Relaxed structures from a DFT study of Se on Ru's site at the coherent twin boundary on (10-12) in Ru (P63/mmc)

They can include metastable forms and reference structures, such as a clean host or a free molecule. Learned potentials proposed many of the starting structures, and made any amorphous part.

A guest at one site (Ru263Se), relaxed in r2SCAN:
264
Lattice="8.1128 -6.3332 0 8.1128 6.3332 0 0 0 34.8499" pbc="T T T"
Ru 8.113 5.905 0.446
Ru 2.704 -0.402 0.46
Ru 5.407 -0.395 0.463
Ru 8.113 -0.4 0.462
Ru 10.818 -0.395 0.463
Ru 13.522 -0.402 0.46
Ru 5.361 -4.157 0.987
Ru 10.865 -4.157 0.987
Se 8.113 -4.137 0.971
Ru 5.387 2.188 0.976
Ru 8.113 2.182 0.98
Ru 10.839 2.188 0.976
Ru 4.053 -2.134 2.023
Ru 6.743 -2.112 2.038
Ru 9.482 -2.112 2.038
Ru 12.172 -2.134 2.023
Ru 6.762 4.184 2.017
Ru 9.464 4.184 2.017
Ru 1.383 0.43 2.585
Ru 14.842 0.43 2.585
Ru 4.059 0.455 2.564
Ru 6.765 0.465 2.561
Ru 9.461 0.465 2.561
Ru 12.167 0.455 2.564
Ru 5.412 -3.858 3.624
Ru 10.814 -3.858 3.624
Ru 5.407 2.478 3.623
Ru 8.113 2.468 3.614
Ru 10.818 2.478 3.623
Ru 8.113 -3.85 3.66
Ru 2.691 -1.259 4.104
Ru 5.404 -1.27 4.121
Ru 8.113 -1.277 4.102
Ru 10.822 -1.27 4.121
Ru 13.534 -1.259 4.104
Ru 8.113 5.063 4.112
Ru 1.353 0.722 5.203
Ru 4.056 0.723 5.198
Ru 6.759 0.72 5.192
Ru 9.467 0.72 5.192
Ru 12.17 0.723 5.198
Ru 14.872 0.722 5.203
Ru 4.058 -3.029 5.726
Ru 6.76 -3.027 5.737
Ru 9.466 -3.027 5.737
Ru 12.168 -3.029 5.726
Ru 6.762 3.3 5.727
Ru 9.464 3.3 5.727
Ru 2.705 -1.039 6.694
Ru 5.409 -1.036 6.69
Ru 8.113 -1.029 6.695
Ru 10.817 -1.036 6.69
Ru 13.521 -1.039 6.694
Ru 8.113 5.298 6.694
Ru 8.113 -4.636 7.337
Ru 2.704 1.694 7.338
Ru 5.409 1.701 7.337
Ru 8.113 1.686 7.322
Ru 10.816 1.701 7.337
Ru 13.521 1.694 7.338
Ru 4.056 -2.747 8.643
Ru 12.17 -2.747 8.643
Ru 1.35 -0.158 8.642
Ru 4.06 -0.158 8.642
Ru 6.754 -0.156 8.644
Ru 9.472 -0.156 8.644
Ru 12.165 -0.158 8.642
Ru 14.875 -0.158 8.642
Ru 6.761 3.587 8.648
Ru 9.465 3.587 8.648
Ru 6.76 -2.745 8.652
Ru 9.465 -2.745 8.652
Ru 8.113 -4.639 9.956
Ru 2.704 1.693 9.954
Ru 5.408 1.696 9.952
Ru 8.113 1.688 9.955
Ru 10.817 1.696 9.952
Ru 13.522 1.693 9.954
Ru 2.705 -1.036 10.591
Ru 5.409 -1.035 10.594
Ru 8.113 -1.031 10.591
Ru 10.817 -1.035 10.594
Ru 13.521 -1.036 10.591
Ru 8.113 5.3 10.594
Ru 4.057 -3.032 11.563
Ru 6.761 -3.031 11.562
Ru 9.465 -3.031 11.562
Ru 12.169 -3.032 11.563
Ru 6.761 3.301 11.561
Ru 9.464 3.301 11.561
Ru 1.352 0.72 12.094
Ru 4.056 0.72 12.093
Ru 6.76 0.72 12.094
Ru 9.465 0.72 12.094
Ru 12.169 0.72 12.093
Ru 14.873 0.72 12.094
Ru 2.705 -1.27 13.17
Ru 5.409 -1.27 13.171
Ru 8.113 -1.27 13.171
Ru 10.817 -1.27 13.171
Ru 13.521 -1.27 13.17
Ru 8.113 5.063 13.171
Ru 5.408 -3.86 13.666
Ru 8.113 -3.859 13.665
Ru 10.817 -3.86 13.666
Ru 5.409 2.474 13.666
Ru 8.113 2.474 13.665
Ru 10.817 2.474 13.666
Ru 1.352 0.455 14.723
Ru 4.056 0.455 14.723
Ru 6.761 0.456 14.723
Ru 9.465 0.456 14.723
Ru 12.169 0.455 14.723
Ru 14.874 0.455 14.723
Ru 4.056 -2.138 15.263
Ru 6.761 -2.138 15.263
Ru 9.465 -2.138 15.263
Ru 12.169 -2.138 15.263
Ru 6.761 4.196 15.263
Ru 9.465 4.196 15.263
Ru 5.408 -4.146 16.3
Ru 8.113 -4.146 16.3
Ru 10.817 -4.146 16.3
Ru 5.409 2.187 16.3
Ru 8.113 2.187 16.3
Ru 10.817 2.187 16.3
Ru 2.704 -0.397 16.819
Ru 5.409 -0.397 16.819
Ru 8.113 -0.397 16.819
Ru 10.817 -0.397 16.819
Ru 13.521 -0.397 16.819
Ru 8.113 5.937 16.818
Ru 4.056 -2.417 17.885
Ru 6.76 -2.417 17.885
Ru 9.465 -2.417 17.885
Ru 12.169 -2.417 17.885
Ru 6.761 3.916 17.885
Ru 9.465 3.916 17.885
Ru 6.761 -5.001 18.404
Ru 9.465 -5.001 18.404
Ru 4.056 1.332 18.404
Ru 6.761 1.332 18.404
Ru 9.465 1.332 18.404
Ru 12.169 1.332 18.404
Ru 2.704 -0.676 19.441
Ru 5.409 -0.676 19.441
Ru 8.113 -0.676 19.441
Ru 10.817 -0.676 19.441
Ru 13.521 -0.676 19.441
Ru 8.113 5.657 19.441
Ru 5.409 -3.269 19.982
Ru 8.113 -3.269 19.982
Ru 10.817 -3.269 19.982
Ru 5.409 3.064 19.982
Ru 8.113 3.064 19.982
Ru 10.817 3.064 19.982
Ru 1.352 1.046 21.039
Ru 4.057 1.046 21.039
Ru 6.76 1.046 21.038
Ru 9.465 1.046 21.038
Ru 12.169 1.046 21.039
Ru 14.874 1.046 21.039
Ru 4.056 -1.544 21.533
Ru 6.76 -1.544 21.533
Ru 9.465 -1.544 21.533
Ru 12.169 -1.544 21.533
Ru 6.761 4.789 21.533
Ru 9.465 4.789 21.533
Ru 5.409 -3.534 22.612
Ru 8.113 -3.533 22.611
Ru 10.817 -3.534 22.612
Ru 5.408 2.8 22.611
Ru 8.113 2.799 22.612
Ru 10.817 2.8 22.611
Ru 8.113 -6.115 23.143
Ru 2.704 0.219 23.142
Ru 5.409 0.218 23.142
Ru 8.113 0.218 23.141
Ru 10.817 0.218 23.142
Ru 13.521 0.219 23.142
Ru 4.057 -1.778 24.112
Ru 6.76 -1.779 24.11
Ru 9.466 -1.779 24.11
Ru 12.169 -1.778 24.112
Ru 6.76 4.554 24.111
Ru 9.465 4.554 24.111
Ru 6.761 -4.511 24.753
Ru 9.465 -4.511 24.753
Ru 4.057 1.822 24.753
Ru 6.761 1.822 24.752
Ru 9.465 1.822 24.752
Ru 12.169 1.822 24.753
Ru 5.409 -2.659 26.059
Ru 8.113 -2.656 26.059
Ru 10.817 -2.659 26.059
Ru 2.704 -0.068 26.066
Ru 5.409 -0.07 26.06
Ru 8.113 -0.064 26.068
Ru 10.817 -0.07 26.06
Ru 13.522 -0.068 26.066
Ru 5.41 3.676 26.061
Ru 8.113 3.676 26.06
Ru 10.816 3.676 26.061
Ru 8.113 6.265 26.059
Ru 6.762 -4.509 27.371
Ru 9.464 -4.509 27.371
Ru 4.058 1.824 27.371
Ru 6.761 1.822 27.367
Ru 9.464 1.822 27.367
Ru 12.168 1.824 27.371
Ru 4.056 -1.784 28.01
Ru 6.76 -1.785 28.011
Ru 9.465 -1.785 28.011
Ru 12.169 -1.784 28.01
Ru 6.761 4.548 28.011
Ru 9.464 4.548 28.011
Ru 8.113 -6.114 28.985
Ru 2.706 0.214 28.975
Ru 5.41 0.214 28.98
Ru 8.113 0.216 28.977
Ru 10.816 0.214 28.98
Ru 13.52 0.214 28.975
Ru 5.408 -3.535 29.509
Ru 8.113 -3.537 29.51
Ru 10.818 -3.535 29.509
Ru 5.41 2.794 29.51
Ru 8.113 2.805 29.52
Ru 10.816 2.794 29.51
Ru 4.057 -1.547 30.587
Ru 6.762 -1.546 30.587
Ru 9.464 -1.546 30.587
Ru 12.168 -1.547 30.587
Ru 6.761 4.786 30.59
Ru 9.465 4.786 30.59
Ru 1.353 1.041 31.077
Ru 4.059 1.042 31.083
Ru 6.757 1.041 31.082
Ru 9.469 1.041 31.082
Ru 12.167 1.042 31.083
Ru 14.872 1.041 31.077
Ru 5.404 -3.277 32.134
Ru 8.113 -3.276 32.139
Ru 10.821 -3.277 32.134
Ru 5.409 3.065 32.149
Ru 8.113 3.058 32.14
Ru 10.816 3.065 32.149
Ru 2.709 -0.685 32.677
Ru 5.418 -0.691 32.693
Ru 8.113 -0.676 32.682
Ru 10.808 -0.691 32.693
Ru 13.517 -0.685 32.677
Ru 8.113 5.662 32.692
Ru 6.746 -5.019 33.693
Ru 9.48 -5.019 33.693
Ru 4.061 1.326 33.714
Ru 6.762 1.33 33.725
Ru 9.464 1.33 33.725
Ru 12.165 1.326 33.714
Ru 4.059 -2.421 34.242
Ru 6.746 -2.384 34.209
Ru 9.48 -2.384 34.209
Ru 12.167 -2.421 34.242
Ru 6.764 3.91 34.239
Ru 9.462 3.91 34.239

A guest at one site (Ru263Se), relaxed in r2SCAN:
264
Lattice="8.1128 -6.3332 0 8.1128 6.3332 0 0 0 34.8499" pbc="T T T"
Ru 2.727 -0.399 0.462
Ru 5.358 -0.392 0.453
Se 8.113 -0.384 0.483
Ru 10.868 -0.392 0.453
Ru 13.499 -0.399 0.462
Ru 8.113 5.939 0.459
Ru 5.406 -4.15 0.978
Ru 10.82 -4.15 0.978
Ru 8.113 -4.148 0.978
Ru 5.409 2.189 0.982
Ru 8.113 2.217 0.989
Ru 10.816 2.189 0.982
Ru 6.745 -2.173 2.05
Ru 9.481 -2.173 2.05
Ru 4.058 -2.136 2.019
Ru 12.167 -2.136 2.019
Ru 6.761 4.203 2.025
Ru 9.464 4.203 2.025
Ru 1.35 0.456 2.558
Ru 4.052 0.462 2.57
Ru 6.742 0.476 2.592
Ru 9.484 0.476 2.592
Ru 12.174 0.462 2.57
Ru 14.875 0.456 2.558
Ru 8.113 -3.86 3.622
Ru 5.421 -3.845 3.609
Ru 10.805 -3.845 3.609
Ru 5.405 2.48 3.624
Ru 8.113 2.466 3.61
Ru 10.821 2.48 3.624
Ru 2.703 -1.271 4.109
Ru 5.405 -1.265 4.119
Ru 8.113 -1.265 4.111
Ru 10.821 -1.265 4.119
Ru 13.523 -1.271 4.109
Ru 8.113 5.067 4.114
Ru 1.356 0.722 5.196
Ru 4.055 0.722 5.196
Ru 6.758 0.725 5.202
Ru 9.468 0.725 5.202
Ru 12.171 0.722 5.196
Ru 14.87 0.722 5.196
Ru 4.058 -3.03 5.727
Ru 6.762 -3.028 5.73
Ru 9.464 -3.028 5.73
Ru 12.167 -3.03 5.727
Ru 6.759 3.305 5.725
Ru 9.467 3.305 5.725
Ru 2.705 -1.031 6.693
Ru 5.407 -1.035 6.696
Ru 8.113 -1.025 6.69
Ru 10.819 -1.035 6.696
Ru 13.521 -1.031 6.693
Ru 8.113 5.296 6.687
Ru 8.113 -4.635 7.334
Ru 2.703 1.696 7.334
Ru 5.407 1.7 7.337
Ru 8.113 1.692 7.327
Ru 10.819 1.7 7.337
Ru 13.523 1.696 7.334
Ru 4.059 -2.746 8.648
Ru 6.759 -2.746 8.642
Ru 9.467 -2.746 8.642
Ru 12.167 -2.746 8.648
Ru 1.352 -0.157 8.643
Ru 4.056 -0.156 8.644
Ru 6.762 -0.157 8.644
Ru 9.464 -0.157 8.644
Ru 12.17 -0.156 8.644
Ru 14.874 -0.157 8.643
Ru 6.76 3.589 8.649
Ru 9.466 3.589 8.649
Ru 8.113 -4.639 9.949
Ru 8.113 1.696 9.949
Ru 2.703 1.694 9.954
Ru 5.408 1.696 9.951
Ru 10.818 1.696 9.951
Ru 13.522 1.694 9.954
Ru 2.704 -1.035 10.592
Ru 5.409 -1.035 10.593
Ru 8.113 -1.037 10.593
Ru 10.817 -1.035 10.593
Ru 13.522 -1.035 10.592
Ru 8.113 5.298 10.592
Ru 4.056 -3.033 11.561
Ru 6.761 -3.034 11.562
Ru 9.465 -3.034 11.562
Ru 12.169 -3.033 11.561
Ru 6.761 3.3 11.561
Ru 9.464 3.3 11.561
Ru 1.352 0.719 12.093
Ru 4.057 0.719 12.093
Ru 6.761 0.719 12.093
Ru 9.464 0.719 12.093
Ru 12.169 0.719 12.093
Ru 14.874 0.719 12.093
Ru 2.704 -1.271 13.171
Ru 5.409 -1.271 13.171
Ru 8.113 -1.271 13.172
Ru 10.817 -1.271 13.171
Ru 13.521 -1.271 13.171
Ru 8.113 5.062 13.17
Ru 5.408 -3.86 13.665
Ru 8.113 -3.86 13.665
Ru 10.817 -3.86 13.665
Ru 5.409 2.473 13.665
Ru 8.113 2.473 13.665
Ru 10.817 2.473 13.665
Ru 1.352 0.454 14.722
Ru 4.056 0.454 14.722
Ru 6.761 0.454 14.723
Ru 9.465 0.454 14.723
Ru 12.169 0.454 14.722
Ru 14.873 0.454 14.722
Ru 4.056 -2.139 15.263
Ru 6.761 -2.139 15.263
Ru 9.465 -2.139 15.263
Ru 12.169 -2.139 15.263
Ru 6.761 4.194 15.263
Ru 9.465 4.194 15.263
Ru 5.409 -4.148 16.3
Ru 8.113 -4.147 16.3
Ru 10.817 -4.148 16.3
Ru 5.409 2.186 16.3
Ru 8.113 2.186 16.299
Ru 10.817 2.186 16.3
Ru 2.704 -0.399 16.819
Ru 5.408 -0.399 16.819
Ru 8.113 -0.399 16.819
Ru 10.817 -0.399 16.819
Ru 13.521 -0.399 16.819
Ru 8.113 5.934 16.819
Ru 4.057 -2.418 17.885
Ru 6.761 -2.419 17.886
Ru 9.465 -2.419 17.886
Ru 12.169 -2.418 17.885
Ru 6.761 3.915 17.885
Ru 9.465 3.915 17.885
Ru 6.761 -5.003 18.404
Ru 9.465 -5.003 18.404
Ru 4.056 1.331 18.404
Ru 6.761 1.331 18.404
Ru 9.465 1.331 18.404
Ru 12.169 1.331 18.404
Ru 2.704 -0.678 19.441
Ru 5.409 -0.678 19.441
Ru 8.113 -0.678 19.441
Ru 10.817 -0.678 19.441
Ru 13.521 -0.678 19.441
Ru 8.113 5.656 19.441
Ru 5.408 -3.271 19.982
Ru 8.113 -3.271 19.982
Ru 10.817 -3.271 19.982
Ru 5.408 3.062 19.982
Ru 8.113 3.062 19.981
Ru 10.817 3.062 19.982
Ru 1.352 1.044 21.039
Ru 4.057 1.043 21.039
Ru 6.761 1.044 21.039
Ru 9.465 1.044 21.039
Ru 12.169 1.043 21.039
Ru 14.874 1.044 21.039
Ru 4.056 -1.546 21.533
Ru 6.761 -1.545 21.534
Ru 9.465 -1.545 21.534
Ru 12.169 -1.546 21.533
Ru 6.76 4.788 21.533
Ru 9.465 4.788 21.533
Ru 5.409 -3.536 22.612
Ru 8.113 -3.535 22.611
Ru 10.817 -3.536 22.612
Ru 5.408 2.797 22.611
Ru 8.113 2.798 22.611
Ru 10.817 2.797 22.611
Ru 8.113 -6.118 23.144
Ru 2.705 0.216 23.143
Ru 5.409 0.216 23.143
Ru 8.113 0.216 23.143
Ru 10.817 0.216 23.143
Ru 13.521 0.216 23.143
Ru 4.057 -1.782 24.112
Ru 6.761 -1.781 24.112
Ru 9.464 -1.781 24.112
Ru 12.168 -1.782 24.112
Ru 6.761 4.551 24.111
Ru 9.465 4.551 24.111
Ru 6.759 -4.512 24.753
Ru 9.466 -4.512 24.753
Ru 4.056 1.822 24.752
Ru 6.76 1.823 24.752
Ru 9.465 1.823 24.752
Ru 12.17 1.822 24.752
Ru 5.41 -2.659 26.062
Ru 8.113 -2.66 26.061
Ru 10.816 -2.659 26.062
Ru 2.704 -0.068 26.064
Ru 5.409 -0.069 26.06
Ru 8.113 -0.069 26.059
Ru 10.817 -0.069 26.06
Ru 13.522 -0.068 26.064
Ru 5.408 3.675 26.061
Ru 8.113 3.676 26.062
Ru 10.817 3.675 26.061
Ru 8.113 6.263 26.053
Ru 6.761 -4.517 27.367
Ru 9.464 -4.517 27.367
Ru 4.057 1.823 27.372
Ru 6.76 1.821 27.37
Ru 9.465 1.821 27.37
Ru 12.169 1.823 27.372
Ru 4.055 -1.784 28.013
Ru 6.762 -1.782 28.01
Ru 9.464 -1.782 28.01
Ru 12.17 -1.784 28.013
Ru 6.761 4.552 28.01
Ru 9.464 4.552 28.01
Ru 8.113 -6.111 28.992
Ru 2.703 0.214 28.976
Ru 5.408 0.217 28.976
Ru 8.113 0.216 28.977
Ru 10.818 0.217 28.976
Ru 13.523 0.214 28.976
Ru 5.41 -3.532 29.515
Ru 8.113 -3.537 29.51
Ru 10.816 -3.532 29.515
Ru 5.407 2.8 29.511
Ru 8.113 2.799 29.51
Ru 10.819 2.8 29.511
Ru 4.058 -1.547 30.592
Ru 6.759 -1.55 30.587
Ru 9.467 -1.55 30.587
Ru 12.167 -1.547 30.592
Ru 6.76 4.788 30.587
Ru 9.465 4.788 30.587
Ru 1.353 1.044 31.086
Ru 4.056 1.04 31.081
Ru 6.76 1.043 31.075
Ru 9.466 1.043 31.075
Ru 12.17 1.04 31.081
Ru 14.873 1.044 31.086
Ru 5.404 -3.272 32.135
Ru 10.821 -3.272 32.135
Ru 5.422 3.05 32.15
Ru 8.113 3.061 32.145
Ru 10.804 3.05 32.15
Ru 8.113 -3.263 32.152
Ru 2.704 -0.682 32.678
Ru 5.41 -0.682 32.682
Ru 8.113 -0.685 32.654
Ru 10.815 -0.682 32.682
Ru 13.521 -0.682 32.678
Ru 8.113 5.658 32.685
Ru 6.765 -5.012 33.723
Ru 9.461 -5.012 33.723
Ru 4.052 1.33 33.722
Ru 12.174 1.33 33.722
Ru 6.726 1.36 33.696
Ru 9.5 1.36 33.696
Ru 4.053 -2.421 34.238
Ru 6.745 -2.445 34.221
Ru 9.481 -2.445 34.221
Ru 12.172 -2.421 34.238
Ru 6.762 3.927 34.246
Ru 9.463 3.927 34.246
